Relaxed structures from a DFT study of a free-standing (111) film of 3 cation layers cut from cubic (fluorite, Fm-3m) CeO2; bare

They can include metastable forms, forms that only their symmetry keeps from distorting, and reference structures, such as a clean host or a free molecule. Many lattices were held, and may come from another functional. Learned potentials proposed many of the starting structures, and made any amorphous part.

A film (12 Ce and 24 O atoms), relaxed in r2SCAN+rVV10:
36
Lattice="7.6747 0 0 3.8374 6.6465 0 0 0 21.7" pbc="T T F"
O 5.75 3.321 6.977
O 9.587 3.321 6.977
O 7.669 6.644 6.977
O 11.506 6.644 6.977
Ce 1.913 1.106 7.737
Ce 5.75 1.106 7.737
Ce 3.831 4.429 7.737
Ce 7.669 4.429 7.737
O 3.831 2.214 8.527
O 7.669 2.213 8.527
O 5.75 5.536 8.527
O 9.588 5.536 8.527
O 1.913 1.105 10.053
O 5.75 1.105 10.053
O 3.831 4.429 10.054
O 7.669 4.429 10.053
Ce 3.831 2.213 10.85
Ce 7.669 2.213 10.85
Ce 5.75 5.536 10.85
Ce 9.587 5.536 10.85
O 5.75 3.321 11.646
O 9.587 3.321 11.646
O 7.669 6.644 11.647
O 11.506 6.644 11.646
O 3.831 2.213 13.173
O 7.669 2.213 13.173
O 5.75 5.536 13.173
O 9.588 5.536 13.173
Ce 5.751 3.32 13.963
Ce 9.588 3.32 13.963
Ce 7.669 6.643 13.963
Ce 11.507 6.643 13.963
O 1.913 1.105 14.723
O 5.75 1.105 14.723
O 3.831 4.428 14.723
O 7.669 4.429 14.723
